Relaxed structures from a DFT study of the etch step (*Si)2(*SiF)Si• + HF(g) → (*Si)2(*SiF)SiF + H(g) (the dangling bond taking F from HF) on Si(100)-(2×1), with one F on each dimer atom

They can include metastable forms and reference structures, such as a clean host or a free molecule. Learned potentials proposed many of the starting structures, and made any amorphous part.

A slab (F8H16Si56), relaxed in r2SCAN+rVV10 with the first 32 atoms held:
80
Lattice="10.8715 0 0 0 10.8715 0 0 0 22.5" pbc="T T F"
H 0.806 0.806 6.004
H 6.24 0.804 6
H 1.912 1.912 6.004
H 7.35 1.914 6
H 3.523 3.523 6.004
H 8.958 3.522 6
H 4.63 4.63 6.004
H 10.068 4.632 6
H 0.804 6.24 6
H 6.241 6.241 6.004
H 7.348 7.348 6.004
H 1.914 7.35 6
H 3.522 8.958 6
H 8.959 8.959 6.004
H 4.632 10.068 6
H 10.066 10.066 6.004
Si 0 0 6.927
Si 5.436 0 6.927
Si 2.718 2.718 6.927
Si 8.154 2.718 6.927
Si 0 5.436 6.927
Si 5.436 5.436 6.927
Si 2.718 8.154 6.927
Si 8.154 8.154 6.927
Si 4.077 1.359 8.286
Si 9.513 1.359 8.286
Si 1.359 4.077 8.286
Si 6.795 4.077 8.286
Si 4.077 6.795 8.286
Si 9.513 6.795 8.286
Si 1.359 9.513 8.286
Si 6.795 9.513 8.286
Si 8.134 0.02 9.643
Si 5.456 2.698 9.643
Si 10.852 2.738 9.643
Si 8.174 5.416 9.643
Si 2.698 5.456 9.643
Si 0.02 8.134 9.643
Si 5.416 8.174 9.643
Si 2.738 10.852 9.643
Si 1.359 1.359 10.93
Si 4.077 4.077 10.93
Si 6.795 6.795 10.93
Si 9.513 9.513 10.93
Si 6.795 1.359 11.068
Si 9.513 4.077 11.068
Si 1.359 6.795 11.068
Si 4.077 9.513 11.068
Si 0 0 12.257
Si 2.718 2.718 12.257
Si 5.436 5.436 12.257
Si 8.154 8.154 12.257
Si 5.436 0 12.46
Si 8.154 2.718 12.46
Si 0 5.436 12.46
Si 2.718 8.154 12.46
Si 9.569 1.304 13.726
Si 4.021 1.415 13.726
Si 1.415 4.021 13.727
Si 6.739 4.133 13.727
Si 4.133 6.739 13.726
Si 9.457 6.851 13.727
Si 6.851 9.457 13.727
Si 1.304 9.568 13.727
Si 2.216 0.503 14.93
Si 0.503 2.215 14.93
Si 4.933 3.221 14.93
Si 3.221 4.933 14.93
Si 7.651 5.939 14.93
Si 5.938 7.651 14.93
Si 10.369 8.657 14.93
Si 8.657 10.369 14.93
F 2.606 0.113 16.433
F 0.114 2.604 16.433
F 5.323 2.831 16.433
F 2.832 5.323 16.433
F 8.041 5.55 16.434
F 5.548 8.041 16.433
F 10.758 8.267 16.433
F 8.267 10.76 16.433
